Relaxed structures from a DFT study of interstitial W at the Frank partial of interstitial type in Si (Fd-3m)

They can include metastable forms and reference structures, such as a clean host or a free molecule. Learned potentials proposed many of the starting structures, and made any amorphous part.

The defect in the dipole's cell (Si624W), relaxed in r2SCAN:
625
Lattice="20.0514 -20.3168 -0.0005 20.2121 20.3168 -0.0013 0 0 15.3992" pbc="T T T"
Si 25.364 -12.411 0.019
Si 18.658 -9.762 0.018
Si 14.14 -9.137 0.003
Si 20.904 -9.025 0.037
Si 14.146 -6.752 0.042
Si 25.594 6.782 0.029
Si 18.809 9.015 0.037
Si 21.057 9.765 0.015
Si 14.336 12.394 0.022
Si 25.378 -10.071 0.055
Si 27.663 -9.549 0.099
Si 27.655 -7.172 0.111
Si 20.923 -6.678 0.074
Si 29.929 -6.634 0.135
Si 23.198 -6.006 0.091
Si 16.381 -5.892 0.066
Si 23.242 -3.64 0.125
Si 16.39 -3.515 0.116
Si 25.523 -2.946 0.146
Si 11.803 -2.807 0.119
Si 18.668 -2.743 0.124
Si 21.061 2.738 0.12
Si 27.989 3.068 0.118
Si 23.348 3.517 0.1
Si 16.467 3.598 0.136
Si 23.358 5.901 0.055
Si 16.51 5.974 0.097
Si 9.787 6.547 0.129
Si 18.79 6.663 0.075
Si 12.054 7.125 0.116
Si 12.049 9.503 0.099
Si 14.329 10.049 0.057
Si 29.952 -4.265 0.193
Si 25.518 -0.552 0.241
Si 18.711 -0.371 0.19
Si 20.983 0.366 0.189
Si 14.178 2.888 0.165
Si 9.766 4.153 0.175
Si 27.814 -0.006 0.287
Si 14.179 0.469 0.277
Si 11.916 -0.296 0.426
Si 8.288 -1.336 1.471
Si 5.999 -1.136 1.597
Si 31.528 1.491 1.558
Si 35.779 -1.941 1.734
Si 33.659 -1.098 1.656
Si 5.943 1.124 1.656
Si 33.769 1.165 1.704
Si 3.831 1.949 1.744
Si 37.792 1.981 1.743
Si 22.064 18.346 1.734
Si 19.727 -19.15 1.758
Si 17.573 -15.993 1.845
Si 6.382 -4.759 1.841
Si 8.501 -3.628 1.84
Si 31.209 3.752 1.843
Si 33.333 4.837 1.843
Si 22.123 16.004 1.836
Si 19.913 19.155 1.754
Si 24.122 -16.07 1.871
Si 19.767 -15.207 1.86
Si 26.45 -13.266 1.943
Si 13.111 -13.162 1.875
Si 19.766 -12.876 1.9
Si 15.292 -12.208 1.892
Si 22 -12.154 1.92
Si 15.291 -9.854 1.927
Si 10.821 -9.551 1.891
Si 17.518 -9.011 1.947
Si 10.861 -7.176 1.888
Si 33.327 -4.724 1.902
Si 35.621 -4.246 1.875
Si 6.368 4.728 1.899
Si 28.865 7.233 1.876
Si 22.209 9.023 1.941
Si 28.9 9.613 1.884
Si 24.436 9.885 1.92
Si 17.707 12.151 1.918
Si 24.436 12.245 1.884
Si 19.941 12.879 1.897
Si 26.614 13.234 1.865
Si 13.25 13.259 1.943
Si 19.93 15.211 1.855
Si 28.75 -10.461 2.028
Si 22.019 -9.819 1.959
Si 24.295 -9.199 1.982
Si 31.011 -7.538 2.045
Si 24.314 -6.838 2.014
Si 17.53 -6.652 1.986
Si 26.595 -6.228 2.038
Si 12.985 -6.021 1.971
Si 19.792 -5.886 2.003
Si 12.972 -3.588 2.034
Si 19.825 -3.522 2.043
Si 15.234 -2.736 2.048
Si 24.498 2.722 2.028
Si 19.907 3.522 2.042
Si 19.937 5.886 2.001
Si 26.749 6.051 1.962
Si 13.122 6.194 2.045
Si 22.202 6.659 1.979
Si 15.401 6.819 2.019
Si 8.703 7.479 2.039
Si 15.419 9.183 1.984
Si 17.694 9.814 1.959
Si 10.969 10.409 2.033
Si 26.626 -3.822 2.069
Si 28.911 -3.208 2.127
Si 22.115 -2.803 2.053
Si 22.145 -0.424 2.108
Si 24.421 0.323 2.141
Si 17.575 0.417 2.121
Si 17.614 2.793 2.063
Si 10.801 3.148 2.135
Si 26.755 3.603 2.062
Si 13.083 3.789 2.081
Si 15.309 -0.343 2.175
Si 28.844 -0.78 2.365
Si 10.873 0.713 2.426
Si 8.815 -0.068 3.335
Si 30.859 0.103 3.306
Si 5.016 -1.922 3.544
Si 32.518 -1.57 3.609
Si 7.138 1.592 3.579
Si 34.703 1.963 3.641
Si 20.742 -18.348 3.69
Si 2.858 -1.161 3.65
Si 36.8 -1.144 3.663
Si 2.828 1.151 3.668
Si 36.837 1.17 3.686
Si 18.892 18.351 3.68
Si 20.839 -16.007 3.78
Si 23.056 -15.272 3.8
Si 16.482 -15.216 3.772
Si 23.089 -12.959 3.841
Si 16.451 -12.895 3.813
Si 18.662 -12.096 3.829
Si 11.966 -10.21 3.818
Si 9.71 -6.527 3.802
Si 5.175 -4.21 3.754
Si 9.726 -4.139 3.788
Si 32.243 -3.867 3.823
Si 7.451 3.873 3.821
Si 29.973 4.208 3.788
Si 34.525 4.254 3.76
Si 29.999 6.593 3.804
Si 32.138 7.746 3.799
Si 25.595 9.181 3.848
Si 27.749 10.263 3.811
Si 21.055 12.105 3.825
Si 27.788 12.627 3.792
Si 23.266 12.915 3.806
Si 16.616 12.955 3.842
Si 23.223 15.238 3.766
Si 16.641 15.271 3.802
Si 18.856 16.008 3.778
Si 25.368 -12.406 3.869
Si 25.382 -10.064 3.905
Si 18.663 -9.756 3.868
Si 27.667 -9.539 3.948
Si 14.129 -9.152 3.854
Si 20.911 -9.014 3.887
Si 14.143 -6.763 3.891
Si 20.933 -6.664 3.924
Si 23.212 -5.981 3.942
Si 16.379 -5.897 3.915
Si 23.354 5.901 3.907
Si 16.513 5.973 3.946
Si 18.794 6.662 3.924
Si 25.586 6.786 3.887
Si 18.811 9.014 3.886
Si 21.06 9.762 3.865
Si 14.33 10.05 3.906
Si 14.338 12.397 3.868
Si 27.661 -7.159 3.962
Si 29.928 -6.588 3.977
Si 29.939 -4.196 4.02
Si 23.254 -3.605 3.979
Si 16.391 -3.518 3.964
Si 25.542 -2.903 4.002
Si 11.801 -2.808 3.969
Si 18.671 -2.742 3.971
Si 18.723 -0.37 4.033
Si 21.004 0.366 4.026
Si 21.064 2.74 3.969
Si 27.935 2.809 3.978
Si 14.181 2.886 4.014
Si 23.349 3.517 3.956
Si 16.471 3.597 3.987
Si 9.765 4.152 4.025
Si 9.787 6.546 3.979
Si 12.054 7.122 3.968
Si 12.051 9.5 3.953
Si 25.54 -0.479 4.104
Si 14.176 0.467 4.125
Si 27.811 0.273 4.225
Si 11.914 -0.297 4.274
Si 8.281 -1.336 5.321
Si 31.373 1.364 5.315
Si 5.992 -1.136 5.45
Si 33.72 -1.104 5.54
Si 5.933 1.124 5.51
Si 33.66 1.159 5.502
Si 19.75 -19.153 5.625
Si 35.826 -1.944 5.604
Si 3.819 1.948 5.602
Si 37.824 1.981 5.62
Si 22.063 18.345 5.584
Si 19.912 19.153 5.605
Si 24.123 -16.072 5.722
Si 17.574 -15.993 5.689
Si 19.767 -15.205 5.707
Si 13.096 -13.189 5.718
Si 19.77 -12.874 5.748
Si 15.28 -12.221 5.738
Si 10.817 -9.555 5.74
Si 10.86 -7.179 5.735
Si 6.379 -4.757 5.688
Si 33.325 -4.731 5.75
Si 35.62 -4.247 5.723
Si 8.499 -3.627 5.688
Si 31.206 3.666 5.675
Si 6.368 4.728 5.748
Si 33.321 4.802 5.69
Si 28.849 7.238 5.735
Si 28.894 9.615 5.737
Si 24.435 12.243 5.737
Si 19.942 12.878 5.746
Si 26.611 13.236 5.709
Si 19.935 15.21 5.706
Si 22.127 16.003 5.686
Si 26.45 -13.265 5.792
Si 22.003 -12.151 5.768
Si 15.286 -9.865 5.774
Si 22.022 -9.816 5.808
Si 24.297 -9.194 5.831
Si 17.515 -9.016 5.795
Si 17.529 -6.655 5.835
Si 12.984 -6.023 5.818
Si 26.742 6.043 5.816
Si 22.205 6.657 5.834
Si 22.209 9.022 5.794
Si 15.421 9.182 5.831
Si 17.696 9.812 5.808
Si 24.436 9.883 5.774
Si 17.709 12.148 5.768
Si 13.254 13.256 5.794
Si 28.75 -10.459 5.876
Si 31.007 -7.516 5.886
Si 24.316 -6.831 5.864
Si 26.596 -6.217 5.888
Si 19.791 -5.886 5.852
Si 26.629 -3.809 5.921
Si 12.972 -3.589 5.883
Si 19.822 -3.522 5.892
Si 22.111 -2.797 5.907
Si 15.234 -2.737 5.895
Si 24.496 2.735 5.896
Si 17.619 2.793 5.914
Si 19.916 3.521 5.897
Si 26.756 3.599 5.893
Si 13.083 3.786 5.929
Si 19.939 5.886 5.853
Si 13.124 6.188 5.893
Si 15.403 6.818 5.867
Si 8.704 7.48 5.888
Si 10.966 10.422 5.877
Si 28.907 -3.17 5.974
Si 22.139 -0.42 5.96
Si 15.309 -0.343 6.02
Si 24.41 0.337 6.006
Si 17.576 0.417 5.963
Si 10.801 3.146 5.983
Si 28.809 -0.728 6.263
Si 10.875 0.712 6.274
Si 8.819 -0.069 7.181
Si 30.844 0.094 7.179
Si 5.009 -1.923 7.398
Si 7.144 1.592 7.424
Si 32.512 -1.575 7.456
Si 2.848 -1.164 7.507
Si 36.822 -1.143 7.532
Si 2.821 1.148 7.534
Si 36.783 1.171 7.52
Si 34.628 1.946 7.457
Si 18.907 18.352 7.542
Si 20.733 -18.351 7.565
Si 20.837 -16.009 7.628
Si 23.054 -15.273 7.648
Si 16.485 -15.223 7.617
Si 9.71 -6.522 7.647
Si 5.175 -4.211 7.606
Si 9.726 -4.136 7.635
Si 29.984 4.186 7.618
Si 34.53 4.244 7.601
Si 30.006 6.581 7.642
Si 32.138 7.742 7.642
Si 27.784 12.639 7.638
Si 23.221 15.241 7.619
Si 16.643 15.268 7.648
Si 18.857 16.008 7.626
Si 23.087 -12.96 7.691
Si 16.45 -12.901 7.655
Si 25.366 -12.407 7.717
Si 18.66 -12.099 7.674
Si 11.966 -10.212 7.664
Si 18.662 -9.759 7.715
Si 14.129 -9.154 7.7
Si 20.909 -9.016 7.735
Si 14.142 -6.764 7.739
Si 32.241 -3.871 7.671
Si 7.451 3.873 7.67
Si 25.594 6.773 7.748
Si 18.81 9.015 7.737
Si 25.597 9.175 7.703
Si 21.058 9.764 7.716
Si 27.741 10.28 7.653
Si 21.053 12.106 7.677
Si 14.342 12.39 7.717
Si 23.264 12.919 7.657
Si 16.619 12.953 7.691
Si 25.381 -10.065 7.753
Si 27.666 -9.54 7.795
Si 27.659 -7.16 7.808
Si 20.93 -6.666 7.773
Si 29.923 -6.579 7.82
Si 23.209 -5.984 7.792
Si 16.377 -5.898 7.763
Si 23.248 -3.608 7.83
Si 16.389 -3.519 7.813
Si 11.803 -2.807 7.817
Si 18.667 -2.743 7.821
Si 21.072 2.741 7.83
Si 27.926 2.813 7.834
Si 23.365 3.518 7.83
Si 16.469 3.598 7.835
Si 23.358 5.9 7.766
Si 16.512 5.974 7.796
Si 9.788 6.545 7.827
Si 18.793 6.662 7.775
Si 12.055 7.119 7.811
Si 12.052 9.496 7.791
Si 14.332 10.046 7.754
Si 29.931 -4.179 7.867
Si 25.534 -2.904 7.856
Si 18.711 -0.371 7.878
Si 20.983 0.368 7.871
Si 14.18 2.886 7.863
Si 9.765 4.151 7.874
Si 25.516 -0.479 7.966
Si 14.181 0.468 7.974
Si 11.917 -0.296 8.123
Si 27.774 0.285 8.129
Si 8.287 -1.336 9.168
Si 31.348 1.38 9.168
Si 5.998 -1.137 9.297
Si 33.703 -1.105 9.395
Si 5.948 1.124 9.358
Si 33.633 1.16 9.363
Si 3.838 1.948 9.448
Si 22.053 18.348 9.447
Si 19.691 -19.152 9.483
Si 17.57 -15.999 9.538
Si 6.381 -4.757 9.539
Si 8.502 -3.628 9.538
Si 35.812 -1.943 9.456
Si 37.743 1.973 9.481
Si 31.219 3.701 9.515
Si 33.338 4.81 9.528
Si 22.121 16.006 9.539
Si 19.899 19.154 9.475
Si 24.121 -16.07 9.571
Si 19.764 -15.212 9.556
Si 26.45 -13.266 9.641
Si 13.109 -13.179 9.557
Si 19.762 -12.88 9.597
Si 15.289 -12.217 9.581
Si 21.996 -12.157 9.617
Si 15.289 -9.861 9.621
Si 10.819 -9.545 9.583
Si 17.516 -9.016 9.642
Si 10.86 -7.172 9.581
Si 33.336 -4.743 9.588
Si 35.625 -4.249 9.568
Si 6.366 4.727 9.598
Si 28.851 7.264 9.563
Si 22.208 9.023 9.644
Si 28.89 9.633 9.57
Si 24.434 9.888 9.62
Si 17.706 12.152 9.622
Si 24.435 12.247 9.584
Si 19.94 12.881 9.599
Si 13.256 13.246 9.64
Si 26.613 13.237 9.561
Si 19.928 15.213 9.56
Si 28.749 -10.463 9.723
Si 22.016 -9.823 9.657
Si 24.292 -9.203 9.679
Si 31.014 -7.544 9.711
Si 24.308 -6.842 9.713
Si 17.527 -6.656 9.683
Si 26.59 -6.232 9.736
Si 12.986 -6.019 9.666
Si 19.787 -5.89 9.701
Si 12.972 -3.587 9.731
Si 19.817 -3.527 9.741
Si 15.235 -2.735 9.745
Si 19.905 3.521 9.745
Si 19.936 5.885 9.704
Si 26.763 6.027 9.68
Si 13.122 6.193 9.742
Si 22.201 6.659 9.686
Si 15.402 6.82 9.718
Si 8.703 7.478 9.737
Si 15.419 9.184 9.684
Si 17.694 9.814 9.66
Si 10.969 10.404 9.713
Si 26.618 -3.828 9.769
Si 28.893 -3.174 9.821
Si 22.103 -2.807 9.759
Si 22.102 -0.427 9.8
Si 24.353 0.328 9.849
Si 17.578 0.417 9.816
Si 24.529 2.725 9.77
Si 17.613 2.793 9.762
Si 10.801 3.147 9.833
Si 26.825 3.57 9.803
Si 13.083 3.789 9.779
Si 15.311 -0.342 9.872
Si 10.878 0.712 10.124
Si 28.722 -0.737 10.182
Si 8.822 -0.071 11.032
Si 30.803 0.053 10.985
Si 5.021 -1.925 11.245
Si 32.476 -1.594 11.298
Si 7.15 1.591 11.277
Si 20.743 -18.35 11.39
Si 2.863 -1.163 11.353
Si 36.769 -1.144 11.404
Si 2.83 1.149 11.368
Si 36.705 1.171 11.403
Si 34.523 1.938 11.367
Si 34.531 4.243 11.446
Si 30.056 4.417 11.43
Si 18.87 18.358 11.406
Si 20.834 -16.009 11.479
Si 23.051 -15.274 11.499
Si 16.486 -15.228 11.465
Si 23.083 -12.963 11.54
Si 16.443 -12.905 11.506
Si 18.653 -12.107 11.525
Si 11.99 -10.161 11.509
Si 14.147 -9.127 11.549
Si 9.713 -6.523 11.498
Si 5.177 -4.212 11.456
Si 9.728 -4.137 11.486
Si 32.253 -3.897 11.507
Si 7.452 3.873 11.519
Si 30.065 6.741 11.47
Si 32.193 7.815 11.484
Si 25.597 9.186 11.547
Si 27.748 10.274 11.504
Si 21.054 12.107 11.526
Si 27.788 12.635 11.489
Si 23.266 12.918 11.506
Si 16.613 12.959 11.545
Si 23.222 15.24 11.467
Si 16.632 15.276 11.505
Si 18.846 16.012 11.481
Si 25.363 -12.412 11.566
Si 25.377 -10.072 11.602
Si 18.654 -9.768 11.565
Si 27.661 -9.551 11.645
Si 20.899 -9.031 11.585
Si 14.15 -6.746 11.588
Si 20.914 -6.686 11.623
Si 29.931 -6.642 11.641
Si 23.188 -6.016 11.643
Si 16.384 -5.889 11.613
Si 29.961 -4.276 11.646
Si 23.356 5.899 11.614
Si 16.51 5.974 11.646
Si 18.791 6.663 11.625
Si 25.589 6.788 11.579
Si 18.809 9.015 11.587
Si 12.049 9.502 11.644
Si 21.057 9.765 11.565
Si 14.329 10.051 11.608
Si 14.335 12.398 11.574
Si 27.654 -7.175 11.656
Si 23.222 -3.653 11.68
Si 16.392 -3.513 11.663
Si 25.496 -2.964 11.704
Si 11.804 -2.807 11.667
Si 18.669 -2.741 11.672
Si 18.714 -0.37 11.735
Si 20.987 0.365 11.732
Si 21.059 2.738 11.672
Si 14.179 2.887 11.713
Si 28.173 2.98 11.742
Si 23.344 3.515 11.664
Si 16.467 3.598 11.685
Si 9.766 4.153 11.723
Si 9.787 6.547 11.677
Si 12.054 7.124 11.664
Si 25.354 -0.574 11.801
Si 14.181 0.469 11.825
Si 11.918 -0.296 11.974
Si 27.554 0.018 12.091
Si 31.2 1.473 12.876
Si 8.29 -1.338 13.02
Si 6.001 -1.137 13.147
Si 5.944 1.123 13.205
Si 19.729 -19.152 13.309
Si 35.728 -1.924 13.328
Si 33.582 -1.11 13.283
Si 33.491 1.154 13.296
Si 3.832 1.949 13.293
Si 37.794 1.979 13.293
Si 31.267 3.79 13.299
Si 22.066 18.345 13.286
Si 19.917 19.154 13.31
Si 24.122 -16.071 13.421
Si 17.567 -15.996 13.391
Si 19.762 -15.209 13.408
Si 13.122 -13.143 13.414
Si 19.761 -12.879 13.448
Si 15.3 -12.201 13.437
Si 10.826 -9.539 13.436
Si 10.863 -7.168 13.434
Si 6.383 -4.76 13.39
Si 35.604 -4.238 13.426
Si 8.503 -3.63 13.389
Si 6.367 4.728 13.448
Si 33.386 4.856 13.382
Si 28.877 7.276 13.416
Si 28.897 9.643 13.433
Si 24.436 12.246 13.435
Si 19.94 12.88 13.447
Si 26.616 13.232 13.413
Si 19.929 15.212 13.407
Si 22.124 16.004 13.386
Si 26.449 -13.266 13.492
Si 21.995 -12.158 13.468
Si 15.294 -9.849 13.473
Si 22.014 -9.825 13.507
Si 24.29 -9.209 13.53
Si 17.52 -9.011 13.494
Si 17.528 -6.652 13.535
Si 12.988 -6.016 13.518
Si 33.315 -4.726 13.459
Si 26.77 6.078 13.499
Si 22.2 6.661 13.531
Si 22.208 9.025 13.492
Si 15.418 9.183 13.533
Si 17.693 9.814 13.509
Si 24.435 9.887 13.47
Si 17.706 12.15 13.47
Si 13.247 13.258 13.5
Si 28.747 -10.462 13.575
Si 31.006 -7.532 13.578
Si 24.307 -6.851 13.562
Si 26.589 -6.241 13.585
Si 19.788 -5.89 13.553
Si 26.65 -3.837 13.613
Si 12.973 -3.585 13.583
Si 19.817 -3.527 13.593
Si 29 -3.382 13.629
Si 22.102 -2.812 13.609
Si 15.236 -2.734 13.596
Si 24.505 2.717 13.585
Si 17.612 2.794 13.613
Si 19.905 3.521 13.593
Si 26.753 3.633 13.563
Si 13.082 3.789 13.629
Si 19.935 5.886 13.552
Si 13.121 6.194 13.593
Si 15.401 6.819 13.568
Si 8.703 7.478 13.588
Si 10.966 10.413 13.573
Si 22.107 -0.431 13.673
Si 15.31 -0.341 13.724
Si 24.364 0.314 13.726
Si 17.577 0.418 13.669
Si 10.801 3.148 13.683
Si 28.521 -1.105 13.823
W 28.844 1.51 13.824
Si 10.877 0.713 13.975
Si 8.821 -0.07 14.882
Si 30.735 0.37 15.022
Si 5.02 -1.925 15.094
Si 7.146 1.592 15.125
Si 20.744 -18.348 15.237
Si 32.306 -1.512 15.186
Si 2.862 -1.163 15.201
Si 36.802 -1.14 15.221
Si 2.83 1.149 15.217
Si 36.781 1.175 15.2
Si 34.627 1.964 15.153
Si 18.893 18.353 15.234
Si 20.835 -16.007 15.329
Si 23.052 -15.274 15.349
Si 16.488 -15.219 15.326
Si 5.177 -4.213 15.305
Si 9.728 -4.138 15.338
Si 30.059 4.3 15.282
Si 34.53 4.26 15.314
Si 30.05 6.666 15.328
Si 32.175 7.787 15.345
Si 27.789 12.634 15.344
Si 23.223 15.24 15.316
Si 16.634 15.274 15.348
Si 18.85 16.009 15.327
Si 23.084 -12.962 15.391
Si 16.448 -12.897 15.361
Si 18.659 -12.101 15.378
Si 11.98 -10.18 15.365
Si 9.713 -6.524 15.352
Si 32.231 -3.85 15.384
Si 7.452 3.874 15.37
Si 25.599 9.181 15.396
Si 27.749 10.272 15.364
Si 21.054 12.107 15.374
Si 23.266 12.918 15.356
Si 16.614 12.957 15.39
